Relaxed crystal structures

YAgGe2Se4 (Fmm2), relaxed in r2SCAN:
{"group": "Fmm2", "cell": {"a": 11.463, "b": 7.958, "c": 8.326}, "sites": [["Ag", "4a", 0, 0, 0.015], ["Y", "4a", 0, 0, 0.4468], ["Ge", "8b", 0.25, 0.25, 0.2377], ["Se", "8c", 0, 0.2644, 0.2182], ["Se", "8d", 0.2517, 0, -0.0604]]}

BaAg4PbGe2S8 (C2), relaxed in r2SCAN:
{"group": "C2", "cell": {"a": 10.619, "b": 6.785, "c": 10.426, "beta": 96.86}, "sites": [["Ba", "2a", 0, 0, 0], ["Pb", "2b", 0, 0.452, 0.5], ["Ge", "4c", 0.7398, -0.0022, 0.2541], ["Ag", "4c", 0.8428, 0.4986, 0.156], ["Ag", "4c", 0.651, 0.4844, 0.352], ["S", "4c", 0.9137, 0.1873, 0.2725], ["S", "4c", 0.7343, 0.8121, 0.0777], ["S", "4c", 0.5669, 0.1834, 0.2399], ["S", "4c", 0.7479, 0.802, 0.4257]]}

BaAgAuGeS4 (C2), relaxed in r2SCAN:
{"group": "I2", "cell": {"a": 6.596, "b": 8.176, "c": 7.346, "beta": 93.16}, "sites": [["Ba", "2a", 0, 0, 0], ["Ge", "2a", 0, 0.495, 0], ["Ag", "2b", 0.5, 0.3098, 0], ["Au", "2b", 0.5, 0.6655, 0], ["S", "4c", 0.1967, 0.3359, 0.1778], ["S", "4c", 0.1912, 0.6557, 0.8273]]}

BaAg2HfS4 (I222), relaxed in r2SCAN:
{"group": "I222", "cell": {"a": 7.317, "b": 6.632, "c": 8.331}, "sites": [["Ba", "2a", 0, 0, 0], ["Hf", "2c", 0, 0, 0.5], ["Ag", "4j", 0, 0.5, 0.3251], ["S", "8k", 0.1941, 0.1987, 0.3304]]}

Ra5Ag10HfGe4S20 (I222), relaxed in r2SCAN:
{"group": "I222", "cell": {"a": 36.255, "b": 6.678, "c": 8.327}, "sites": [["Ra", "2a", 0, 0, 0], ["Ra", "4e", 0.2005, 0, 0], ["Ra", "4e", 0.3988, 0, 0], ["Hf", "2c", 0, 0, 0.5], ["Ge", "4f", 0.2004, 0, 0.5], ["Ge", "4f", 0.3994, 0, 0.5], ["Ag", "4j", 0, 0.5, 0.3197], ["Ag", "8k", 0.2005, 0.5, 0.3132], ["Ag", "8k", 0.398, 0.5004, 0.3188], ["S", "8k", 0.0386, 0.1977, 0.3298], ["S", "8k", 0.2363, 0.1895, 0.3447], ["S", "8k", 0.1645, 0.8097, 0.3451], ["S", "8k", 0.4349, 0.1945, 0.3457], ["S", "8k", 0.3628, 0.8129, 0.3454]]}

BaAgCuGeS4 (C2), relaxed in r2SCAN:
{"group": "I2", "cell": {"a": 6.47, "b": 8.098, "c": 7.057, "beta": 90.15}, "sites": [["Ba", "2a", 0, 0, 0], ["Ge", "2a", 0, 0.4978, 0], ["Ag", "2b", 0.5, 0.3242, 0], ["Cu", "2b", 0.5, 0.6879, 0], ["S", "4c", 0.183, 0.3381, 0.195], ["S", "4c", 0.2138, 0.6576, 0.8324]]}

RaAgAuGeS4 (C2), relaxed in r2SCAN:
{"group": "I2", "cell": {"a": 6.554, "b": 8.388, "c": 7.491, "beta": 92.56}, "sites": [["Ra", "2a", 0, 0, 0], ["Ge", "2a", 0, 0.4954, 0], ["Ag", "2b", 0.5, 0.3175, 0], ["Au", "2b", 0.5, 0.6643, 0], ["S", "4c", 0.1956, 0.3397, 0.1746], ["S", "4c", 0.1922, 0.6533, 0.83]]}

RaAgAuGeS4 (P21), relaxed in r2SCAN:
{"group": "P2_1", "cell": {"a": 6.525, "b": 11.076, "c": 6.651, "beta": 121.48}, "sites": [["Ra", "2a", 0.2759, 0.25, 0.5494], ["Ge", "2a", 0.0354, -0.0019, -0.001], ["Au", "2a", 0.6359, 0.0809, 0.1921], ["Ag", "2a", 0.4247, 0.9122, 0.7972], ["S", "2a", 0.2562, 0.1642, 0.0375], ["S", "2a", 0.004, -0.0132, 0.3223], ["S", "2a", 0.2096, 0.831, -0.0282], ["S", "2a", 0.6734, 0.0105, 0.674]]}

RaAgAuGeS4 (P21212), relaxed in r2SCAN:
{"group": "P2_12_12", "cell": {"a": 6.703, "b": 7.225, "c": 8.381}, "sites": [["Ra", "2a", 0, 0, 0.2459], ["Ge", "2a", 0, 0, 0.7364], ["Ag", "2b", 0, 0.5, 0.4625], ["Au", "2b", 0, 0.5, 0.1047], ["S", "4c", 0.18, 0.1905, 0.5866], ["S", "4c", 0.2023, 0.8362, 0.897]]}
